Relaxed structures from a DFT study of these cases:
- P on Si's site with added H near the interface of SiO2 on Si(001)
- P on Si's site near the interface of SiO2 on Si(001)

They can include metastable forms and reference structures, such as a clean host or a free molecule. Learned potentials proposed many of the starting structures, and made any amorphous part.

A periodic cell (H6O86PSi165, charge +1), relaxed in r2SCAN:
258
Lattice="12.1738 0 0 0 12.1738 0 -0.3008 0.1299 29.8115" pbc="T T T"
O 0.982 8.337 0.004
O 5.989 6.088 0.102
Si 9.383 11.258 0.111
O 3.825 1.401 0.214
Si 2.477 8.956 0.406
Si 2.277 0.934 0.541
O 10.44 10.097 0.479
Si 4.5 5.565 0.631
Si 11.744 7.685 0.629
Si 7.137 10.58 0.626
Si 5.304 1.935 0.694
Si 11.927 3.923 0.725
Si 7.477 6.637 0.668
Si 9.579 3.297 0.886
O 9.906 0.313 1.013
Si 2.343 10.993 1.68
Si 3.538 7.352 1.825
Si 6.134 0.094 1.918
Si 1.136 2.451 1.945
Si 7.223 8.607 1.932
Si 10.928 9.441 1.923
Si 8.436 4.984 2.027
Si 12.124 5.88 1.981
Si 4.842 3.752 2.065
Si 9.684 1.409 2.211
Si 4.195 11.576 3.141
Si 5.345 8.028 3.238
Si 0.535 10.433 3.161
Si 2.939 3.16 3.308
Si 1.785 6.657 3.258
Si 9.059 9.113 3.33
Si 7.825 0.708 3.425
Si 11.602 1.803 3.444
Si 6.666 4.305 3.401
Si 10.269 5.574 3.381
Si 1.147 8.569 4.54
Si 3.568 1.24 4.552
Si 6.018 6.2 4.636
Si 4.775 9.823 4.627
Si 10.9 3.7 4.688
Si 2.389 4.936 4.718
Si 8.463 10.985 4.665
Si -0.028 12.13 4.717
Si 7.231 2.504 4.777
Si 9.676 7.364 4.755
Si 1.802 0.631 6.007
Si 5.356 1.859 6.006
Si 0.546 4.327 6.04
Si 4.228 5.552 6.031
Si 11.544 7.996 6.015
Si 2.952 9.18 5.969
Si 6.618 10.392 6.008
Si 10.28 11.586 6.043
Si 9.089 3.096 6.07
Si 7.826 6.758 6.054
Si 6.01 0.052 7.366
Si 9.692 1.261 7.397
Si 1.171 2.476 7.36
Si 4.807 3.7 7.37
Si 8.456 4.925 7.406
Si -0.049 6.158 7.382
Si 3.594 7.378 7.37
Si 7.237 8.583 7.404
Si 10.9 9.785 7.41
Si 2.38 10.993 7.374
Si 7.84 0.67 8.727
Si 11.524 1.888 8.739
Si 2.991 3.099 8.726
Si 6.629 4.292 8.749
Si 10.299 5.543 8.742
Si 1.777 6.75 8.736
Si 0.547 10.432 8.748
Si 4.194 11.615 8.734
Si 5.417 7.967 8.755
Si 9.072 9.174 8.773
Si -0.052 0.09 10.119
Si 3.593 1.281 10.098
Si 7.25 2.484 10.118
Si 10.924 3.72 10.107
Si 2.399 4.918 10.091
Si 6.027 6.12 10.114
Si 9.67 7.324 10.129
Si 1.144 8.581 10.069
Si 4.828 9.811 10.087
Si 8.461 11.035 10.092
Si 2.97 9.22 11.388
Si 1.767 0.717 11.482
Si 5.414 1.878 11.472
Si 9.093 3.106 11.459
Si 0.612 4.289 11.472
Si 4.203 5.505 11.486
Si 7.85 6.7 11.498
Si 11.512 7.964 11.454
Si 6.635 10.446 11.451
Si 10.28 11.663 11.454
Si 3.621 7.426 12.737
Si 7.219 8.588 12.75
Si 2.373 11.023 12.749
Si 9.699 1.317 12.847
Si 0.01 6.123 12.794
Si 10.848 9.8 12.758
Si 6.038 0.082 12.856
Si 1.185 2.512 12.933
Si 4.81 3.68 12.873
Si 8.495 4.873 12.888
Si 0.539 10.366 14.042
P 1.86 6.801 14.076
Si 5.409 8.038 14.135
Si 9.008 9.222 14.11
Si 4.158 11.621 14.14
Si 7.876 0.749 14.22
Si 10.405 5.481 14.195
Si 11.5 1.896 14.269
Si 3.024 3.097 14.337
Si 6.622 4.243 14.259
Si 6.068 6.221 15.416
Si 9.746 7.388 15.36
Si 1.169 8.553 15.423
Si 2.615 5.147 15.537
Si 4.829 9.839 15.532
Si 8.431 11.052 15.508
Si -0.085 12.126 15.46
Si 3.578 1.148 15.668
Si 10.833 3.683 15.698
Si 7.114 2.406 15.767
O 1.29 5.232 16.473
Si 7.987 6.645 16.631
Si 11.383 8.28 16.738
Si 1.788 0.084 16.833
Si 2.914 9.334 16.778
Si 6.467 10.967 16.809
Si 10.382 11.263 16.801
Si 8.799 3.582 16.909
Si 5.523 1.074 17.034
Si 4.432 5.666 16.959
O 8.259 5.117 17.146
O 10.918 9.763 17.235
O 2.313 10.766 17.266
Si 0.223 4.389 17.371
H 4.775 4.337 17.551
O 7.859 7.723 17.841
H 10.172 12.056 18.039
O 11.64 7.441 18.097
O 3.125 8.404 18.118
O 1.053 3.247 18.17
O 6.855 10.207 18.221
O 1.306 0.677 18.269
O 9.168 3.144 18.441
Si 4.204 7.306 18.662
Si 7.054 8.715 18.827
Si 11.621 6.007 18.851
O 5.58 8.08 19.019
Si 1.58 2.034 19.092
Si 4.599 1.353 19.248
O 10.092 5.604 19.217
O 3.184 2.188 19.281
Si 9.55 4.143 19.675
O 4.322 12.02 19.817
O 3.711 6.688 20.098
O 5.606 2.152 20.229
O 0.366 6.154 20.163
O 7.903 8.823 20.187
O 10.772 3.424 20.422
O 0.759 1.944 20.479
O 8.268 4.438 20.562
H 2.14 10.96 20.566
O 6.013 5.677 20.838
H 2.366 7.842 20.958
O 10.537 0.895 21.139
O 7.968 1.52 21.14
O 8.643 11.182 21.113
Si 3.453 11.369 21.057
Si 11.499 2.205 21.183
Si 4.645 6.326 21.406
Si 8.136 9.703 21.53
Si 6.5 2.025 21.575
Si 7.166 4.871 21.629
Si 0.506 6.856 21.617
O 1.677 7.965 21.62
Si 9.064 0.457 21.671
O 4.231 10.095 21.674
O 11.306 7.594 22.024
O 3.297 0.324 22.21
O 4.992 7.675 22.206
O 6.59 3.492 22.258
O 3.917 5.217 22.323
O 6.734 9.73 22.314
O 9.261 9.092 22.488
O 5.813 1.01 22.64
O 0.777 5.641 22.648
Si 5.226 9.228 22.591
O 11.731 2.682 22.706
O 7.71 5.831 22.81
Si 4.29 1.101 23.219
O 3.863 2.653 23.175
O 9.938 4.599 23.181
Si 10.412 8.232 23.197
O 9.002 0.5 23.286
Si 3.831 4.201 23.59
Si 10.955 3.531 23.846
Si 8.93 5.668 23.866
O 9.702 7.064 24.077
Si 1.052 5.286 24.191
O 11.326 9.118 24.206
O 4.979 9.419 24.187
O 2.416 4.452 24.316
O 11.288 0.265 24.461
Si 9.828 0.939 24.596
O 4.225 0.424 24.691
O 10.042 2.534 24.725
O -0.141 4.33 24.745
O 5.011 4.505 24.663
O 1.137 6.653 25.033
O 1.681 11.996 24.966
O 4.803 7.045 25.128
O 8.407 5.12 25.281
Si 5.432 8.499 25.448
O 7.059 8.485 25.597
Si 0.205 12.165 25.608
Si 4.934 5.609 25.849
Si 11.183 9.368 25.812
Si 3.067 12.267 25.773
O 9.06 0.459 25.908
O 9.585 9.421 26.047
O -0.261 10.75 26.283
Si 1.112 7.368 26.48
O 2.259 8.511 26.506
O 0.302 1.319 26.576
O 11.859 8.132 26.633
Si 8.08 9.261 26.597
O 2.901 1.392 26.736
Si 7.748 5.066 26.747
O 6.271 5.72 26.738
O 3.289 10.998 26.741
O 3.664 5.251 26.762
O 7.462 10.746 26.808
O 4.818 8.974 26.873
O 7.47 3.538 27.175
Si 8.277 12.09 27.188
Si 3.321 9.47 27.255
Si 1.55 1.929 27.461
O 1.746 3.549 27.625
O 1.374 6.204 27.598
O 7.268 1.023 27.778
Si 2.472 5.007 27.814
O 8.721 5.866 27.774
O 8.196 8.474 28.003
Si 7.292 2.513 28.402
O 9.334 11.725 28.357
Si 8.749 7.158 28.785
O 3.034 9.373 28.848
O 1.271 1.212 28.891
H -0.145 4.298 29.13
O 5.9 2.627 29.239
H 6.049 10.49 29.195
O 8.568 2.8 29.348
O 3.166 5.165 29.275
O 10.279 7.422 29.323

A periodic cell (H6O86PSi165, charge -1), relaxed in r2SCAN:
258
Lattice="12.1738 0 0 0 12.1738 0 -0.3008 0.1299 29.8115" pbc="T T T"
O 5.977 6.076 0.098
Si 9.36 11.256 0.12
O 3.81 1.397 0.203
Si 2.46 8.954 0.413
Si 2.262 0.93 0.548
O 10.416 10.093 0.48
Si 4.49 5.561 0.647
Si 11.73 7.683 0.635
Si 7.115 10.577 0.637
Si 5.287 1.928 0.702
Si 11.909 3.911 0.737
Si 7.462 6.622 0.682
Si 9.559 3.291 0.894
O 9.887 0.316 1.007
Si 2.323 10.988 1.685
Si 3.52 7.347 1.83
Si 6.113 0.089 1.932
Si 7.204 8.598 1.936
Si 10.909 9.437 1.928
Si 1.12 2.44 1.956
Si 8.416 4.971 2.043
Si 12.104 5.873 1.983
Si 4.824 3.743 2.074
Si 9.664 1.403 2.219
Si 5.327 8.016 3.246
Si 0.513 10.425 3.167
Si 4.172 11.567 3.153
Si 2.923 3.146 3.32
Si 1.763 6.648 3.261
Si 9.04 9.102 3.335
Si 7.808 0.698 3.438
Si 6.644 4.293 3.418
Si 10.252 5.561 3.391
Si 11.582 1.793 3.454
Si 1.123 8.557 4.548
Si 3.547 1.228 4.572
Si 4.753 9.81 4.639
Si 10.88 3.687 4.701
Si 2.365 4.924 4.727
Si 5.993 6.189 4.653
Si 8.441 10.971 4.679
Si 12.125 12.118 4.729
Si 7.207 2.489 4.797
Si 9.651 7.351 4.764
Si 1.779 0.619 6.026
Si 5.336 1.837 6.032
Si 4.201 5.536 6.046
Si 11.521 7.981 6.026
Si 2.93 9.161 5.98
Si 6.594 10.372 6.023
Si 9.066 3.083 6.088
Si 0.524 4.314 6.057
Si 7.801 6.742 6.07
Si 10.261 11.569 6.059
Si 9.671 1.243 7.411
Si 1.146 2.462 7.376
Si 4.78 3.684 7.382
Si 8.431 4.911 7.423
Si -0.073 6.147 7.396
Si 3.569 7.362 7.38
Si 7.204 8.566 7.418
Si 10.876 9.762 7.427
Si 2.359 10.973 7.38
Si 5.988 12.199 7.386
Si 7.823 0.646 8.746
Si 2.962 3.082 8.745
Si 11.499 1.875 8.76
Si 6.598 4.28 8.764
Si 10.273 5.53 8.76
Si 1.752 6.738 8.752
Si 5.386 7.943 8.777
Si 9.042 9.149 8.787
Si 0.529 10.406 8.761
Si 4.169 11.576 8.753
Si -0.076 0.06 10.127
Si 3.565 1.254 10.104
Si 7.236 2.466 10.124
Si 10.901 3.718 10.131
Si 2.374 4.906 10.114
Si 5.986 6.105 10.149
Si 1.119 8.564 10.097
Si 4.781 9.763 10.134
Si 8.431 11.005 10.115
Si 9.639 7.303 10.153
Si 1.748 0.668 11.487
Si 5.397 1.849 11.454
Si 9.064 3.11 11.476
Si 0.586 4.289 11.488
Si 4.166 5.487 11.528
Si 7.812 6.682 11.522
Si 11.484 7.944 11.468
Si 2.936 9.145 11.457
Si 6.602 10.401 11.476
Si 10.257 11.634 11.462
Si 6.004 0.058 12.839
Si 9.678 1.304 12.829
Si -0.037 6.12 12.82
Si 3.549 7.347 12.843
Si 7.164 8.547 12.794
Si 10.819 9.772 12.78
Si 2.332 10.974 12.779
Si 1.19 2.487 12.896
Si 4.817 3.639 12.851
Si 8.464 4.873 12.929
Si 8.974 9.197 14.138
Si 0.494 10.321 14.089
Si 4.144 11.569 14.143
Si 7.835 0.75 14.184
Si 11.499 1.899 14.22
Si 10.373 5.518 14.227
Si 5.362 7.981 14.199
Si 3.055 3.018 14.285
Si 6.585 4.23 14.291
P 1.738 6.704 14.252
Si -0.101 12.15 15.428
Si 5.982 6.164 15.508
Si 9.706 7.403 15.454
Si 1.054 8.534 15.547
Si 8.375 11.067 15.46
Si 2.486 4.908 15.587
Si 4.782 9.799 15.57
Si 3.589 1.118 15.654
Si 10.917 3.702 15.651
Si 7.155 2.394 15.763
Si 7.939 6.586 16.679
Si 10.291 11.429 16.734
Si 1.77 0.093 16.812
Si 2.847 9.34 16.816
Si 6.448 10.938 16.8
Si 8.885 3.555 16.904
Si 0.665 4.322 16.918
Si 11.244 8.447 16.887
Si 5.55 1.05 17.015
Si 4.287 5.596 17.007
O 8.292 5.066 17.181
O 10.778 9.955 17.272
O 2.279 10.789 17.314
O 0.419 5.768 17.629
H 4.708 4.341 17.702
H 10.054 0.126 17.917
O 7.847 7.621 17.942
O 1.278 0.743 18.229
O 1.075 3.339 18.162
O 3.062 8.429 18.18
O 6.884 10.162 18.201
O 9.245 3.101 18.444
O 11.366 7.842 18.403
Si 4.135 7.303 18.666
Si 7.023 8.677 18.833
Si 11.722 6.344 18.856
Si 1.593 2.09 19.044
O 10.378 5.477 19.009
O 5.531 8.073 18.986
Si 4.616 1.352 19.208
O 3.201 2.191 19.263
Si 9.669 4.157 19.606
O 4.34 12.025 19.814
O 3.706 6.72 20.147
O 5.622 2.145 20.209
O 0.43 6.334 20.192
O 7.824 8.812 20.23
O 0.784 2.002 20.448
O 8.394 4.647 20.442
O 10.754 3.432 20.523
H 2.136 11.018 20.588
O 6.06 5.721 20.807
O 10.595 0.88 21.144
O 8.005 1.48 21.084
H 2.404 7.973 21.112
O 8.718 11.15 21.127
Si 3.467 11.398 21.053
Si 11.538 2.208 21.192
Si 4.697 6.363 21.401
Si 6.555 2.037 21.522
Si 7.265 4.932 21.535
Si 8.119 9.706 21.544
Si 9.113 0.446 21.651
Si 0.541 6.941 21.679
O 4.205 10.101 21.683
O 1.726 8.031 21.793
O 6.732 3.524 22.138
O 11.321 7.654 22.062
O 3.351 0.357 22.21
O 5.067 7.708 22.206
O 3.994 5.251 22.337
O 6.721 9.839 22.334
O 9.195 9.042 22.53
O 5.869 1.078 22.647
Si 5.234 9.268 22.596
O 11.781 2.654 22.73
O 0.77 5.67 22.654
O 7.775 5.852 22.769
Si 4.341 1.139 23.214
O 3.903 2.689 23.173
O 9.965 4.576 23.206
Si 10.392 8.241 23.232
O 9.026 0.529 23.267
Si 3.871 4.234 23.591
Si 10.995 3.512 23.857
Si 8.951 5.655 23.866
O 9.74 7.04 24.112
Si 1.069 5.303 24.191
O 11.29 9.154 24.231
O 4.974 9.437 24.195
O 2.448 4.492 24.298
O 11.298 0.24 24.461
Si 9.844 0.931 24.593
O 4.247 0.454 24.685
O 10.086 2.521 24.749
O -0.102 4.324 24.75
O 5.039 4.514 24.684
O 1.138 6.667 25.037
O 1.697 11.995 24.963
O 4.801 7.056 25.124
O 8.379 5.114 25.267
Si 5.43 8.51 25.45
O 7.057 8.498 25.596
Si 0.221 12.164 25.609
Si 11.176 9.383 25.841
Si 3.087 12.278 25.763
O 9.062 0.438 25.893
Si 4.939 5.627 25.86
O 9.582 9.43 26.094
O -0.247 10.758 26.304
Si 1.116 7.38 26.486
O 2.26 8.526 26.5
O 0.315 1.326 26.562
O 11.862 8.14 26.639
Si 8.066 9.265 26.619
O 2.909 1.398 26.73
Si 7.742 5.079 26.747
O 6.274 5.756 26.748
O 3.312 11.005 26.727
O 3.664 5.265 26.762
O 7.448 10.753 26.809
O 4.816 8.973 26.879
O 7.442 3.557 27.18
Si 8.272 12.095 27.185
Si 3.322 9.48 27.261
Si 1.558 1.932 27.462
O 1.752 3.554 27.61
O 1.378 6.211 27.596
O 7.263 1.041 27.744
Si 2.474 5.012 27.819
O 8.728 5.879 27.756
O 8.161 8.468 28.016
Si 7.275 2.518 28.403
O 9.317 11.728 28.36
Si 8.734 7.154 28.798
O 3.017 9.384 28.845
O 1.269 1.213 28.883
H -0.165 4.275 29.137
O 5.881 2.61 29.234
H 6.035 10.498 29.198
O 8.553 2.802 29.34
O 3.164 5.161 29.274
O 10.267 7.432 29.314
O 0.667 8.461 29.803

A periodic cell (H6O86PSi165, net moment 1 μB), relaxed in r2SCAN:
258
Lattice="12.1738 0 0 0 12.1738 0 -0.3008 0.1299 29.8115" pbc="T T T"
O 0.971 8.332 0.003
O 5.978 6.076 0.106
Si 9.363 11.256 0.116
O 3.814 1.395 0.215
Si 2.465 8.954 0.411
Si 2.264 0.929 0.547
O 10.42 10.093 0.482
Si 4.49 5.558 0.645
Si 11.732 7.683 0.636
Si 7.118 10.573 0.635
Si 5.293 1.927 0.704
Si 11.911 3.913 0.737
Si 7.465 6.622 0.679
Si 9.563 3.289 0.897
O 9.885 0.311 1.016
Si 2.326 10.987 1.687
Si 3.522 7.345 1.83
Si 6.117 0.086 1.932
Si 7.207 8.596 1.937
Si 10.911 9.437 1.928
Si 1.119 2.439 1.956
Si 8.417 4.97 2.042
Si 12.105 5.873 1.987
Si 4.826 3.742 2.076
Si 9.665 1.401 2.223
Si 5.329 8.015 3.247
Si 0.516 10.424 3.169
Si 4.176 11.566 3.154
Si 2.923 3.146 3.321
Si 1.767 6.647 3.264
Si 9.043 9.101 3.337
Si 7.808 0.695 3.441
Si 6.646 4.291 3.418
Si 10.251 5.561 3.393
Si 11.584 1.79 3.456
Si 1.126 8.556 4.548
Si 3.548 1.226 4.571
Si 4.755 9.809 4.638
Si 10.878 3.686 4.702
Si 2.366 4.923 4.728
Si 5.995 6.187 4.651
Si 8.444 10.97 4.679
Si -0.048 12.116 4.73
Si 7.207 2.487 4.798
Si 9.652 7.35 4.766
Si 1.78 0.617 6.025
Si 5.334 1.837 6.031
Si 4.202 5.535 6.046
Si 11.522 7.979 6.025
Si 2.931 9.162 5.979
Si 6.597 10.372 6.023
Si 9.065 3.081 6.089
Si 0.523 4.313 6.055
Si 7.802 6.742 6.069
Si 10.263 11.567 6.059
Si 9.671 1.241 7.411
Si 1.144 2.461 7.375
Si 4.779 3.683 7.385
Si 8.428 4.911 7.424
Si -0.074 6.144 7.397
Si 3.568 7.36 7.382
Si 7.206 8.564 7.421
Si 10.877 9.761 7.426
Si 2.358 10.972 7.384
Si 5.986 12.197 7.389
Si 7.822 0.645 8.744
Si 2.96 3.081 8.744
Si 11.498 1.872 8.759
Si 6.596 4.279 8.767
Si 10.272 5.53 8.759
Si 1.752 6.735 8.751
Si 5.386 7.943 8.777
Si 9.044 9.149 8.788
Si 0.528 10.405 8.761
Si 4.168 11.574 8.757
Si -0.078 0.059 10.125
Si 3.563 1.253 10.101
Si 7.235 2.465 10.122
Si 10.898 3.714 10.127
Si 2.374 4.904 10.111
Si 5.984 6.105 10.148
Si 1.118 8.561 10.094
Si 4.781 9.762 10.134
Si 8.429 11.004 10.113
Si 9.638 7.303 10.153
Si 1.745 0.668 11.485
Si 5.395 1.848 11.453
Si 9.063 3.109 11.476
Si 0.585 4.286 11.487
Si 4.162 5.486 11.53
Si 7.811 6.683 11.522
Si 11.484 7.946 11.47
Si 2.932 9.146 11.457
Si 6.602 10.402 11.475
Si 10.253 11.635 11.462
Si 5.999 0.057 12.84
Si 9.675 1.304 12.829
Si -0.038 6.116 12.82
Si 3.541 7.348 12.849
Si 7.165 8.549 12.795
Si 10.815 9.774 12.779
Si 2.33 10.975 12.778
Si 1.187 2.485 12.896
Si 4.818 3.638 12.855
Si 8.458 4.872 12.926
Si 8.972 9.199 14.136
Si 0.493 10.325 14.084
Si 4.139 11.571 14.144
Si 7.831 0.751 14.18
Si 11.495 1.903 14.216
Si 10.367 5.516 14.22
P 1.734 6.706 14.243
Si 5.36 7.983 14.199
Si 3.052 3.019 14.281
Si 6.585 4.229 14.293
Si 9.703 7.402 15.449
Si -0.103 12.155 15.425
Si 5.977 6.165 15.507
Si 1.055 8.537 15.542
Si 8.371 11.069 15.458
Si 2.483 4.91 15.583
Si 4.781 9.802 15.568
Si 3.587 1.116 15.654
Si 10.912 3.703 15.652
Si 7.15 2.393 15.763
Si 7.936 6.59 16.678
Si 10.29 11.431 16.732
Si 1.765 0.098 16.813
Si 2.846 9.339 16.817
Si 6.447 10.94 16.802
Si 8.88 3.554 16.908
Si 0.662 4.327 16.92
Si 11.244 8.44 16.885
Si 5.543 1.054 17.019
Si 4.28 5.601 17.007
O 8.284 5.065 17.164
O 10.78 9.952 17.247
O 2.271 10.788 17.299
O 0.416 5.777 17.619
H 4.69 4.332 17.681
H 10.055 0.123 17.918
O 7.849 7.629 17.935
O 1.276 0.746 18.227
O 1.077 3.338 18.151
O 3.059 8.427 18.175
O 6.884 10.165 18.198
O 9.235 3.103 18.445
O 11.361 7.842 18.4
Si 4.134 7.305 18.672
Si 7.025 8.68 18.836
Si 11.718 6.343 18.856
Si 1.593 2.093 19.046
O 10.376 5.471 18.989
O 5.531 8.076 18.972
Si 4.612 1.351 19.217
O 3.201 2.194 19.253
Si 9.668 4.157 19.608
O 4.331 12.023 19.81
O 3.708 6.72 20.148
O 5.623 2.143 20.208
O 0.424 6.328 20.19
O 7.826 8.815 20.229
O 0.784 2.007 20.445
O 8.396 4.655 20.441
O 10.76 3.434 20.515
H 2.134 11.016 20.592
O 6.061 5.724 20.805
O 10.594 0.883 21.138
O 8.005 1.48 21.08
H 2.407 7.971 21.114
O 8.719 11.152 21.125
Si 3.464 11.397 21.059
Si 11.538 2.21 21.193
Si 4.7 6.362 21.406
Si 6.557 2.036 21.524
Si 7.266 4.935 21.537
Si 8.121 9.708 21.547
Si 9.114 0.447 21.65
Si 0.539 6.94 21.679
O 4.207 10.104 21.686
O 1.717 8.038 21.782
O 6.734 3.525 22.134
O 11.317 7.647 22.062
O 3.352 0.362 22.207
O 5.066 7.71 22.206
O 3.996 5.251 22.338
O 6.722 9.838 22.333
O 9.198 9.043 22.529
O 5.87 1.077 22.645
Si 5.236 9.269 22.6
O 11.779 2.656 22.729
O 0.779 5.671 22.652
O 7.774 5.853 22.771
Si 4.342 1.141 23.215
O 3.906 2.69 23.173
O 9.964 4.577 23.205
Si 10.393 8.24 23.233
O 9.028 0.533 23.265
Si 3.873 4.234 23.595
Si 10.994 3.515 23.858
Si 8.951 5.656 23.867
O 9.738 7.042 24.115
Si 1.073 5.304 24.19
O 11.293 9.151 24.231
O 4.977 9.436 24.198
O 2.45 4.492 24.301
O 11.297 0.241 24.463
Si 9.845 0.934 24.593
O 4.248 0.454 24.686
O -0.1 4.326 24.748
O 5.042 4.515 24.687
O 10.087 2.523 24.75
O 1.141 6.668 25.037
O 1.698 11.998 24.964
O 4.803 7.056 25.13
O 8.38 5.113 25.268
Si 5.432 8.509 25.454
O 7.06 8.496 25.601
Si 0.221 12.163 25.609
Si 11.179 9.383 25.841
Si 3.088 12.279 25.764
O 9.059 0.442 25.893
Si 4.942 5.626 25.864
O 9.585 9.431 26.096
O -0.245 10.757 26.304
Si 1.117 7.38 26.486
O 2.26 8.526 26.505
O 0.315 1.324 26.566
O 11.863 8.139 26.642
Si 8.069 9.266 26.619
O 2.911 1.399 26.732
Si 7.745 5.078 26.747
O 3.312 11.008 26.73
O 3.67 5.262 26.769
O 6.277 5.753 26.754
O 7.45 10.752 26.816
O 4.818 8.974 26.883
O 7.45 3.556 27.186
Si 8.274 12.096 27.184
Si 3.323 9.482 27.26
Si 1.558 1.932 27.46
O 1.75 3.553 27.616
O 1.38 6.212 27.598
O 7.266 1.038 27.754
Si 2.474 5.011 27.818
O 8.731 5.877 27.759
O 8.167 8.471 28.021
Si 7.281 2.518 28.405
O 9.321 11.732 28.361
Si 8.738 7.154 28.794
O 3.02 9.387 28.848
O 1.272 1.214 28.886
H -0.161 4.28 29.14
O 5.889 2.613 29.243
H 6.031 10.489 29.202
O 8.558 2.799 29.348
O 3.161 5.159 29.279
O 10.269 7.427 29.322
